Relaxed structures from a DFT study of gaseous AlH2(NEt2); name: (diethylamido)dihydridoaluminium

They can include metastable forms and fragments. An ion may have rearranged or come apart. Learned potentials proposed many of the starting structures.

The neutral form of AlH2(NEt2) (1 Al, 4 C, 12 H and 1 N atoms, singlet), relaxed in ωB97X-D3(BJ):
18
pbc="F F F"
Al 1.878 0.901 -1.307
H 1.822 0.759 -2.884
H 3.074 1.581 -0.519
C -0.811 -1.859 -0.607
C -0.62 -0.395 -1
N 0.525 0.254 -0.366
C 0.487 0.332 1.092
C -0.685 1.142 1.647
H 0.103 -2.439 -0.809
H -1.055 -1.971 0.461
H -1.638 -2.306 -1.181
H -0.478 -0.333 -2.092
H -1.55 0.164 -0.786
H 0.471 -0.681 1.536
H 1.431 0.792 1.429
H -1.654 0.671 1.423
H -0.693 2.157 1.219
H -0.607 1.229 2.743

The cation of AlH2(NEt2) (1 Al, 4 C, 12 H and 1 N atoms, charge +1, doublet), relaxed in ωB97X-D3(BJ):
18
pbc="F F F"
Al 1.615 0.086 1.59
H 1.829 1.552 2.079
H 2.194 -1.336 1.869
C 0.763 -1.574 -1.534
C -0.164 -1.248 -0.345
N 0.243 0.011 0.24
C -0.416 1.212 -0.224
C -1.595 1.534 0.717
H 0.442 -2.531 -1.971
H 1.809 -1.68 -1.209
H 0.703 -0.797 -2.31
H -0.074 -2.039 0.415
H -1.21 -1.177 -0.683
H -0.776 1.062 -1.254
H 0.305 2.044 -0.203
H -1.248 1.719 1.745
H -2.089 2.447 0.354
H -2.331 0.717 0.726

The anion of AlH2(NEt2) (1 Al, 4 C, 12 H and 1 N atoms, charge -1, doublet), relaxed in ωB97X-D3(BJ):
18
pbc="F F F"
Al 2.233 -0.11 -0.968
H 2.128 0.105 -2.586
H 3.196 0.967 -0.202
C -1.123 -1.834 -0.639
C -0.646 -0.412 -0.979
N 0.524 0.025 -0.257
C 0.318 0.327 1.14
C -0.378 1.674 1.389
H -0.315 -2.556 -0.832
H -1.407 -1.925 0.423
H -2.004 -2.117 -1.246
H -0.412 -0.375 -2.057
H -1.5 0.288 -0.835
H -0.257 -0.47 1.664
H 1.303 0.352 1.638
H -1.378 1.704 0.925
H 0.221 2.488 0.952
H -0.503 1.869 2.47
